Relaxed structures: Pnma PtSi(011) on R-3m RbLaS2(10-14)

4 cells of PtSi(011) on 4 of RbLaS2(10-14), with [1-11] along [1-210]; the film is strained by +4.5% and −4.2% in the plane and +0.1% along its normal. The learned potential PET-MAD placed the film on the substrate, for up to three pairs of terminations. DFT then relaxed up to 6 Å on each side of the interface, with the rest of the substrate held and the rest of the film rigid, and the same atoms of each slab alone.

The interface (24 La, 64 Pt, 24 Rb, 48 S and 64 Si atoms), relaxed in r2SCAN+rVV10:
224
Lattice="-8.5906 0 0 -4.2953 -18.1614 0 0 0 43.2" pbc="T T F"
S -8.589 -16.623 7.107
S -4.293 -16.623 7.107
Rb -10.734 -10.177 7.124
Rb -6.439 -10.177 7.124
S -8.589 -7.542 7.107
S -4.293 -7.542 7.107
Rb -6.439 -1.096 7.124
Rb -2.144 -1.096 7.124
La -10.739 -14.814 7.406
La -6.444 -14.814 7.406
La -6.444 -5.733 7.406
La -2.149 -5.733 7.406
S -8.59 -12.809 7.454
S -4.294 -12.809 7.454
S -8.59 -3.729 7.454
S -4.294 -3.729 7.454
S -10.739 -14.625 10.195
S -6.444 -14.625 10.195
S -6.443 -5.545 10.195
S -2.148 -5.545 10.195
La -8.592 -12.627 10.323
La -4.297 -12.627 10.323
La -8.592 -3.546 10.323
La -4.297 -3.546 10.323
Rb -8.59 -17.217 10.356
Rb -4.295 -17.217 10.356
Rb -8.59 -8.136 10.356
Rb -4.295 -8.136 10.356
S -10.741 -10.695 10.528
S -6.446 -10.695 10.528
S -6.446 -1.615 10.528
S -2.151 -1.615 10.528
S -8.591 -12.592 13.246
S -4.295 -12.592 13.246
S -8.591 -3.511 13.246
S -4.295 -3.511 13.246
Rb -10.738 -15.176 13.451
Rb -6.443 -15.176 13.451
La -10.738 -10.636 13.451
La -6.443 -10.636 13.451
Rb -6.443 -6.095 13.451
Rb -2.148 -6.095 13.451
La -6.443 -1.555 13.451
La -2.148 -1.555 13.451
S -8.591 -17.76 13.655
S -4.295 -17.76 13.655
S -8.591 -8.679 13.655
S -4.295 -8.679 13.655
S -10.738 -10.56 16.362
S -6.443 -10.56 16.362
S -6.443 -1.479 16.362
S -2.148 -1.479 16.362
La -8.591 -17.684 16.567
La -4.295 -17.684 16.567
Rb -8.591 -13.144 16.567
Rb -4.295 -13.144 16.567
La -8.591 -8.604 16.567
La -4.295 -8.604 16.567
Rb -8.591 -4.063 16.567
Rb -4.295 -4.063 16.567
S -10.738 -15.728 16.771
S -6.443 -15.728 16.771
S -6.443 -6.647 16.771
S -2.148 -6.647 16.771
S -8.621 -8.546 19.38
S -4.323 -8.537 19.438
S -8.518 -17.626 19.485
S -4.288 -17.564 19.486
Rb -10.767 -11.106 19.626
La -6.497 -6.516 19.606
La -10.636 -15.708 19.698
La -6.433 -15.604 19.693
Rb -6.344 -11.107 19.719
La -2.188 -6.528 19.652
Rb -2.109 -2.106 19.686
Rb -6.552 -2.06 19.762
S -4.364 -4.539 19.886
S -8.646 -4.628 19.995
S -4.187 -13.819 20.057
S -8.543 -13.68 20.105
S -6.503 -6.638 22.348
Rb -8.531 -9.151 22.419
S -2.296 -6.611 22.436
Rb -4.582 -18.056 22.706
Rb -4.202 -0.391 22.709
S -10.426 -16.023 22.802
S -6.579 -15.584 22.75
S -10.585 -11.575 22.837
La -4.481 -4.742 22.809
Rb -4.314 -8.991 22.859
S -2.28 -2.883 22.942
La -3.892 -14.007 22.981
S -5.744 -11.858 23.095
La -8.702 -5.035 23.135
S -7.077 -2.526 23.096
La -8.331 -13.282 23.171
Si -10.135 -16.706 25.007
Si -6.959 -15.459 24.983
Si -10.366 -10.839 24.962
Si -8.021 -7.627 25.118
Si -2.489 -3.194 25.085
Si -7.904 -1.904 25.057
Si -4.966 -12.151 25.191
Si -4.872 -6.38 25.158
Pt -8.168 -10.221 25.817
Pt -9.065 -14.709 25.904
Pt -4.901 -14.714 25.88
Pt -2.679 -5.631 25.944
Pt -7.984 -17.399 26.031
Pt -3.769 -10.137 26.049
Pt -1.425 -1.109 25.979
Pt -5.878 -1.042 25.978
Pt -12.168 -17.291 26.118
Pt -11.347 -12.856 26.087
Pt -6.869 -5.54 26.128
Pt -4.628 -3.669 26.098
Pt -10.114 -8.286 26.247
Pt -5.97 -8.309 26.219
Pt -9.041 -3.794 26.176
Pt -6.936 -12.815 26.324
Si -5.8 -16.846 26.894
Si -11.263 -15.179 26.913
Si -9.152 -12.276 26.863
Si -3.664 -1.557 26.882
Si -6.011 -10.634 26.973
Si -3.707 -7.767 26.974
Si -9.125 -6.158 26.975
Si -6.808 -3.193 26.978
Si -8.923 -9.568 28.005
Si -3.519 -5.002 28.044
Si -8.791 -15.745 28.075
Si -5.699 -14.134 28.082
Si -3.45 -11.243 28.117
Si -6.633 -6.737 28.14
Si -1.252 -2.145 28.11
Si -6.748 -0.406 28.058
Pt -8.864 -18.086 28.901
Pt -3.515 -13.577 28.919
Pt -5.65 -4.533 28.9
Pt -1.345 -4.484 28.935
Pt -0.292 0 28.902
Pt -7.819 -13.614 28.978
Pt -6.757 -9.066 28.953
Pt -2.443 -9.093 28.95
Pt -6.636 -16.273 29.185
Pt -10.955 -16.193 29.229
Pt -9.874 -11.734 29.177
Pt -5.597 -11.675 29.246
Pt -7.685 -2.621 29.228
Pt -3.433 -2.57 29.183
Pt -4.484 -7.186 29.254
Pt -8.786 -7.109 29.279
Si -4.497 -15.656 30.1
Si -9.961 -14.048 30.08
Si -7.738 -11.13 30.106
Si -4.59 -9.524 30.084
Si -2.335 -6.566 30.112
Si -7.785 -4.951 30.083
Si -5.542 -2.01 30.099
Si -2.436 -0.426 30.071
Si -9.637 -17.461 31.135
Si -7.412 -14.499 31.147
Si -4.268 -12.921 31.135
Si -10.633 -9.958 31.147
Si -7.49 -8.381 31.135
Si -5.264 -5.418 31.147
Si -2.121 -3.84 31.135
Si -8.485 -0.878 31.147
Pt -11.786 -16.892 31.994
Pt -7.495 -16.822 32.027
Pt -6.417 -12.351 31.994
Pt -10.717 -12.281 32.027
Pt -9.639 -7.811 31.994
Pt -5.348 -7.741 32.027
Pt -4.27 -3.27 31.994
Pt -8.569 -3.2 32.027
Pt -5.26 -14.964 32.31
Pt -9.547 -14.93 32.297
Pt -8.482 -10.424 32.31
Pt -4.178 -10.389 32.297
Pt -3.113 -5.883 32.31
Pt -7.399 -5.849 32.297
Pt -6.334 -1.343 32.31
Pt -2.03 -1.309 32.297
Si -5.351 -17.307 33.158
Si -11.679 -14.418 33.186
Si -8.572 -12.767 33.158
Si -6.31 -9.878 33.186
Si -3.203 -8.227 33.158
Si -9.531 -5.337 33.186
Si -6.425 -3.686 33.158
Si -4.162 -0.797 33.186
Si -11.423 -17.82 34.288
Si -8.305 -16.198 34.297
Si -6.054 -13.28 34.288
Si -2.936 -11.657 34.297
Si -9.276 -8.739 34.288
Si -6.157 -7.117 34.297
Si -3.906 -4.199 34.288
Si -0.788 -2.576 34.297
Pt -10.489 -15.656 35.039
Pt -5.12 -11.116 35.039
Pt -8.341 -6.575 35.039
Pt -2.972 -2.035 35.039
Pt -6.108 -15.66 35.08
Pt -9.329 -11.119 35.08
Pt -3.96 -6.579 35.08
Pt -7.181 -2.039 35.08
Pt -8.238 -13.788 35.262
Pt -3.913 -13.775 35.311
Pt -7.135 -9.235 35.311
Pt -2.869 -9.248 35.262
Pt -6.09 -4.707 35.262
Pt -1.766 -4.694 35.311
Pt -4.987 -0.154 35.311
Pt -0.721 -0.167 35.262
Si -7.137 -17.695 36.136
Si -3.974 -16.209 36.1
Si -10.358 -13.154 36.136
Si -7.196 -11.669 36.1
Si -4.989 -8.614 36.136
Si -1.827 -7.128 36.1
Si -8.211 -4.074 36.136
Si -5.048 -2.588 36.1

The strained slab of Pnma PtSi(011) alone (64 Pt and 64 Si atoms), relaxed in r2SCAN+rVV10:
128
Lattice="-8.5906 0 0 -4.2953 -18.1614 0 0 0 25.6" pbc="T T F"
Si -10.133 -16.846 7.21
Si -6.976 -15.26 7.194
Si -4.764 -12.305 7.21
Si -10.197 -10.719 7.194
Si -7.985 -7.765 7.21
Si -4.828 -6.179 7.194
Si -2.616 -3.225 7.211
Si -8.05 -1.639 7.194
Pt -4.825 -14.693 8.148
Pt -8.046 -10.153 8.148
Pt -2.677 -5.612 8.148
Pt -5.899 -1.072 8.148
Pt -9.087 -14.704 8.204
Pt -3.718 -10.164 8.204
Pt -6.939 -5.623 8.204
Pt -1.57 -1.083 8.204
Pt -12.246 -17.394 8.364
Pt -8.038 -17.364 8.355
Pt -6.877 -12.853 8.364
Pt -11.259 -12.824 8.355
Pt -10.098 -8.313 8.364
Pt -5.89 -8.283 8.355
Pt -4.729 -3.773 8.364
Pt -9.112 -3.743 8.355
Si -5.832 -16.827 9.072
Si -11.277 -15.228 9.082
Si -9.053 -12.287 9.072
Si -5.908 -10.687 9.082
Si -3.684 -7.746 9.072
Si -9.13 -6.147 9.082
Si -6.906 -3.206 9.072
Si -3.76 -1.607 9.082
Si -5.687 -14.063 10.232
Si -8.909 -9.523 10.232
Si -3.539 -4.982 10.232
Si -6.761 -0.442 10.232
Si -8.774 -15.796 10.256
Si -3.405 -11.255 10.256
Si -6.626 -6.715 10.256
Si -1.257 -2.175 10.256
Pt -8.883 -18.109 11.147
Pt -7.816 -13.626 11.127
Pt -3.513 -13.569 11.146
Pt -2.447 -9.086 11.127
Pt -6.735 -9.029 11.147
Pt -5.668 -4.546 11.127
Pt -1.366 -4.488 11.147
Pt -0.299 -0.005 11.128
Pt -6.633 -16.268 11.386
Pt -10.964 -16.201 11.377
Pt -9.854 -11.728 11.386
Pt -5.595 -11.661 11.377
Pt -4.485 -7.188 11.386
Pt -8.816 -7.12 11.377
Pt -7.707 -2.647 11.386
Pt -3.447 -2.58 11.377
Si -9.951 -14.064 12.245
Si -4.582 -9.524 12.245
Si -7.803 -4.984 12.245
Si -2.434 -0.443 12.245
Si -4.495 -15.65 12.274
Si -7.717 -11.11 12.274
Si -2.348 -6.569 12.274
Si -5.569 -2.029 12.274
Si -9.653 -17.465 13.311
Si -7.428 -14.503 13.323
Si -4.284 -12.925 13.311
Si -10.649 -9.962 13.323
Si -7.506 -8.384 13.311
Si -5.28 -5.422 13.323
Si -2.137 -3.844 13.311
Si -8.501 -0.882 13.323
Pt -11.802 -16.895 14.171
Pt -7.511 -16.825 14.203
Pt -6.433 -12.355 14.171
Pt -10.733 -12.285 14.203
Pt -9.655 -7.815 14.171
Pt -5.364 -7.745 14.203
Pt -4.286 -3.274 14.171
Pt -8.585 -3.204 14.203
Pt -5.276 -14.968 14.487
Pt -9.563 -14.934 14.473
Pt -8.498 -10.427 14.487
Pt -4.194 -10.393 14.473
Pt -7.415 -5.853 14.473
Pt -3.129 -5.887 14.487
Pt -6.35 -1.347 14.487
Pt -2.046 -1.313 14.473
Si -5.367 -17.311 15.334
Si -8.588 -12.771 15.334
Si -3.219 -8.231 15.334
Si -6.441 -3.69 15.334
Si -11.695 -14.422 15.363
Si -6.326 -9.882 15.363
Si -9.547 -5.341 15.363
Si -4.178 -0.801 15.363
Si -11.439 -17.824 16.464
Si -8.321 -16.201 16.474
Si -6.07 -13.283 16.464
Si -2.952 -11.661 16.474
Si -9.292 -8.743 16.464
Si -6.173 -7.121 16.474
Si -3.923 -4.203 16.464
Si -0.804 -2.58 16.474
Pt -10.505 -15.66 17.215
Pt -5.136 -11.12 17.215
Pt -8.358 -6.579 17.215
Pt -2.989 -2.039 17.215
Pt -6.124 -15.664 17.257
Pt -9.345 -11.123 17.257
Pt -3.976 -6.583 17.257
Pt -7.197 -2.042 17.257
Pt -8.254 -13.792 17.439
Pt -2.885 -9.251 17.439
Pt -6.106 -4.711 17.439
Pt -0.737 -0.171 17.439
Pt -3.929 -13.779 17.487
Pt -7.151 -9.239 17.487
Pt -1.782 -4.698 17.487
Pt -5.003 -0.158 17.487
Si -7.153 -17.698 18.312
Si -3.991 -16.213 18.277
Si -10.374 -13.158 18.312
Si -7.212 -11.673 18.277
Si -5.005 -8.618 18.312
Si -1.843 -7.132 18.277
Si -8.227 -4.077 18.312
Si -5.064 -2.592 18.277
